Relaxed crystal structures

Mg4(CN2)3(N3)2 (R-3m), relaxed in r2SCAN:
{"group": "R-3m", "cell": {"a": 3.275, "c": 72.286}, "sites": [["C", "3a", 0, 0, 0], ["N", "6c", 0, 0, 0.0169], ["Mg", "6c", 0, 0, 0.6992], ["N", "6c", 0, 0, 0.3815], ["C", "6c", 0, 0, 0.3984], ["N", "6c", 0, 0, 0.4153], ["Mg", "6c", 0, 0, 0.0977], ["N", "6c", 0, 0, 0.7797], ["N", "6c", 0, 0, 0.7968], ["N", "6c", 0, 0, 0.8125]]}
